Relaxed structures: Fm-3m PbS(110) on Pm-3m BaSnO3(110)

1 cell of PbS(110) on 1 of BaSnO3(110), with [1-10] along [001]; the film is strained by −1.9% and −1.9% in the plane and +1.8% along its normal. The learned potential PET-MAD placed the film on the substrate, for up to three pairs of terminations. DFT then relaxed up to 6 Å on each side of the interface, with the rest of the substrate held and the rest of the film rigid, and the same atoms of each slab alone.

The interface (7 Ba, 21 O, 11 Pb, 11 S and 7 Sn atoms), relaxed in r2SCAN+rVV10:
57
Lattice="4.1233 0 0 0 5.8312 0 0 0 56" pbc="T T F"
O 2.063 4.471 6.519
Ba 0.001 5.684 7.527
O 0.001 2.621 7.671
Sn 2.063 2.974 7.768
O 2.062 1.304 8.966
O 2.058 4.23 9.339
O 4.123 0.017 10.598
Ba 4.121 2.889 10.648
Sn 2.061 5.826 10.602
O 2.062 1.458 12.071
O 2.062 4.373 12.071
Ba 0 0 13.528
O 0 2.916 13.528
Sn 2.062 2.916 13.528
O 2.062 1.458 14.986
O 2.062 4.373 14.986
O 0 0 16.444
Sn 2.062 0 16.444
Ba 0 2.916 16.444
O 2.062 1.458 17.902
O 2.062 4.373 17.902
Ba 0 0 19.36
O 0 2.916 19.36
Sn 2.062 2.916 19.36
O 2.062 1.458 20.817
O 2.062 4.373 20.817
Ba 0 2.902 22.241
O 0 0.021 22.275
Sn 2.062 5.823 22.275
O 2.061 4.29 23.621
O 2.061 1.298 23.908
O 0 2.753 25.072
Sn 2.061 2.935 25.118
Ba 4.123 5.737 25.273
O 2.061 4.262 26.546
S 0.004 1.013 28.189
Pb 0.005 3.809 28.282
Pb 2.065 0.914 30.215
S 2.064 3.836 30.318
S 0.003 0.925 32.471
Pb 0.003 3.822 32.478
Pb 2.064 0.913 34.576
S 2.064 3.829 34.576
S 0.003 0.913 36.716
Pb 0.003 3.829 36.716
Pb 2.064 0.913 38.856
S 2.064 3.829 38.856
S 0.003 0.913 40.996
Pb 0.003 3.829 40.996
Pb 2.064 0.913 43.136
S 2.064 3.829 43.136
S 0.005 0.911 45.151
Pb 0.001 3.831 45.174
Pb 2.065 0.918 47.539
S 2.063 3.832 47.624
S 0.002 0.906 49.395
Pb 0.002 3.853 49.481

The strained slab of Fm-3m PbS(110) alone (11 Pb and 11 S atoms), relaxed in r2SCAN+rVV10:
22
Lattice="4.1233 0 0 0 5.8312 0 0 0 34.56" pbc="T T F"
S 0.003 0.96 6.739
Pb 0 3.652 6.654
S 2.064 3.797 8.53
Pb 2.063 0.868 8.614
Pb 0.001 3.779 10.946
S 0.003 0.904 10.976
Pb 2.064 0.868 13.001
S 2.064 3.784 13.001
S 0.002 0.868 15.141
Pb 0.002 3.784 15.141
Pb 2.064 0.868 17.281
S 2.064 3.784 17.281
S 0.002 0.868 19.421
Pb 0.002 3.784 19.421
Pb 2.064 0.868 21.561
S 2.064 3.784 21.561
S 0.005 0.867 23.575
Pb 0.001 3.786 23.599
Pb 2.064 0.874 25.964
S 2.063 3.787 26.048
S 0.001 0.861 27.82
Pb 0.001 3.808 27.906
